Relaxed crystal structures

As3O3Br3 (P-31m), relaxed in r2SCAN+D4:
{"group": "P-31m", "cell": {"a": 7.053, "c": 11.074}, "sites": [["As", "6k", 0.272, 0, 0.1551], ["O", "6k", 0.2265, 0, 0.8645], ["Br", "6k", 0.3179, 0, 0.3644]]}

As4O6 (Fd-3m), relaxed in r2SCAN+D4:
{"group": "Fd-3m", "origin": 1, "cell": {"a": 10.987}, "sites": [["As", "32e", 0.8958, 0.8958, 0.8958], ["O", "48f", 0.1758, 0, 0]]}

HAsOBr2 (P-1), relaxed in r2SCAN+D4:
{"group": "P-1", "cell": {"a": 4.768, "b": 6.494, "c": 8.519, "alpha": 89.94, "beta": 97.34, "gamma": 65.8}, "sites": [["As", "2i", 1.0268, 0.0071, 0.7757], ["O", "2i", 0.1222, 0.1312, 0.9492], ["Br", "2i", 0.1598, 0.2192, 0.595], ["Br", "2i", 0.4844, 0.6614, 0.7942], ["H", "2i", 0.2601, 0.2045, 0.9387]]}

HAsOBr2 (P-1), relaxed in rev-vdW-DF2:
{"group": "P-1", "cell": {"a": 5.798, "b": 6.761, "c": 7.545, "alpha": 105.86, "beta": 107.92, "gamma": 57.47}, "sites": [["As", "2i", 0.0319, 0.0361, 0.7798], ["O", "2i", 0.088, 0.1526, 1.0233], ["Br", "2i", 0.1828, 0.2397, 0.6641], ["Br", "2i", 0.4636, 0.6578, 0.7734], ["H", "2i", 0.2271, 0.2071, 1.0655]]}

HAsOBr2 (P-1), relaxed in r2SCAN+D4:
{"group": "P-1", "cell": {"a": 5.844, "b": 7.055, "c": 7.13, "alpha": 103.32, "beta": 105.47, "gamma": 56.7}, "sites": [["As", "2i", 0.0372, 0.0743, 0.7779], ["O", "2i", 0.0941, 0.1433, 0.0331], ["Br", "2i", 0.2004, 0.2749, 0.6847], ["Br", "2i", 0.4462, 0.7009, 0.7419], ["H", "2i", 0.2274, 0.1933, 0.083]]}

As3O3Br3 (C2), relaxed in r2SCAN+D4:
{"group": "C2", "cell": {"a": 12.044, "b": 6.735, "c": 12.018, "beta": 85.58}, "sites": [["As", "4c", 0.1056, 0.166, 0.0743], ["As", "4c", 0.9158, 0.8294, 0.1102], ["As", "4c", 0.1094, 0.8453, 0.3559], ["O", "2a", 0, 0.2801, 0], ["O", "2a", 0, 0.7141, 0], ["O", "4c", 0.1617, -0.0036, -0.0299], ["O", "4c", 0.018, -0.0024, 0.1592], ["Br", "4c", 0.2847, 0.8718, 0.2561], ["Br", "4c", 0.0739, 0.5086, 0.316], ["Br", "4c", 0.1668, 0.8183, 0.5397]]}

(AsBr3)2(As4O4S2) (C2), relaxed in r2SCAN+D4:
{"group": "C2", "cell": {"a": 12.152, "b": 6.926, "c": 12.501, "beta": 86.88}, "sites": [["As", "4c", 0.0972, 0.1785, 0.0869], ["As", "4c", 0.9206, 0.8151, 0.1108], ["As", "4c", 0.107, 0.8737, 0.3583], ["O", "2a", 0, 0.2761, 0], ["O", "2a", 0, 0.717, 0], ["S", "4c", 0.205, 0.006, 0.9668], ["O", "4c", 0.0158, -0.0071, 0.1549], ["Br", "4c", 0.2813, 0.9258, 0.2721], ["Br", "4c", 0.0841, 0.5465, 0.3116], ["Br", "4c", 0.1617, 0.841, 0.5362]]}

(AsBr3)2(As4O4Se2) (C2), relaxed in r2SCAN+D4:
{"group": "C2", "cell": {"a": 13.475, "b": 6.585, "c": 12.112, "beta": 85.83}, "sites": [["As", "4c", 0.0946, 0.182, 0.0814], ["As", "4c", 0.9393, 0.7929, 0.1245], ["As", "4c", 0.1055, 0.9417, 0.3683], ["O", "2a", 0, 0.2748, 0], ["O", "2a", 0, 0.6985, 0], ["Se", "4c", 0.1941, -0.0022, 0.9403], ["O", "4c", 0.0276, 0.9839, 0.1586], ["Br", "4c", 0.2666, 0.9804, 0.2803], ["Br", "4c", 0.0859, 0.5876, 0.3494], ["Br", "4c", 0.1464, 0.9621, 0.5553]]}

AsHBr2 (Cmc21), relaxed in rev-vdW-DF2:
{"group": "Cmc2_1", "cell": {"a": 13.533, "b": 7.337, "c": 3.964}, "sites": [["H", "4a", 0, 0.0764, 0.235], ["As", "4a", 0, 0.2836, 0.2891], ["Br", "8b", 0.1384, 0.2527, 0.6948]]}

AsHBr2 (P21), relaxed in r2SCAN+D4:
{"group": "P2_1", "cell": {"a": 6.291, "b": 4.301, "c": 7.623, "beta": 107.89}, "sites": [["As", "2a", 0.0877, 0, 0.2727], ["H", "2a", 0.0913, 0.7513, 0.7782], ["Br", "2a", 0.2759, 0.257, 0.5595], ["Br", "2a", 0.287, 0.2377, 0.0822]]}

AsHBr2 (P21), relaxed in r2SCAN+D4:
{"group": "P2_1", "cell": {"a": 4.295, "b": 4.075, "c": 11.302, "beta": 95.24}, "sites": [["As", "2a", 0.048, 0, 0.2381], ["H", "2a", 0.7692, 0.0754, 0.3072], ["Br", "2a", 0.2554, 0.6267, 0.3911], ["Br", "2a", 0.7388, 0.6283, 0.109]]}

AsHBr2 (P21), relaxed in rVV10:
{"group": "P2_1", "cell": {"a": 4.335, "b": 3.929, "c": 11.216, "beta": 93.93}, "sites": [["As", "2a", 0.0391, 0, 0.2392], ["H", "2a", 0.7565, 0.0425, 0.3144], ["Br", "2a", 0.2609, 0.5737, 0.393], ["Br", "2a", 0.7332, 0.5753, 0.1063]]}

AsHBr2 (P21), relaxed in r2SCAN+D4:
{"group": "P2_1", "cell": {"a": 4.085, "b": 7.162, "c": 7.057, "beta": 106.83}, "sites": [["As", "2a", 0.1993, 0, 0.175], ["H", "2a", 0.1297, 0.2082, 0.1794], ["Br", "2a", 0.7099, 0.0296, 0.4477], ["Br", "2a", 0.4259, 0.0396, 0.8965]]}

AsHBr2 (P21/c), relaxed in r2SCAN+D4:
{"group": "P2_1/c", "cell": {"a": 7.634, "b": 4.309, "c": 12.504, "beta": 107.29}, "sites": [["As", "4e", 0.2708, 0.5221, 0.7936], ["H", "4e", 0.7727, 0.2724, 0.7964], ["Br", "4e", 0.5598, 0.7632, 0.8885], ["Br", "4e", 0.0818, 0.7756, 0.8925]]}
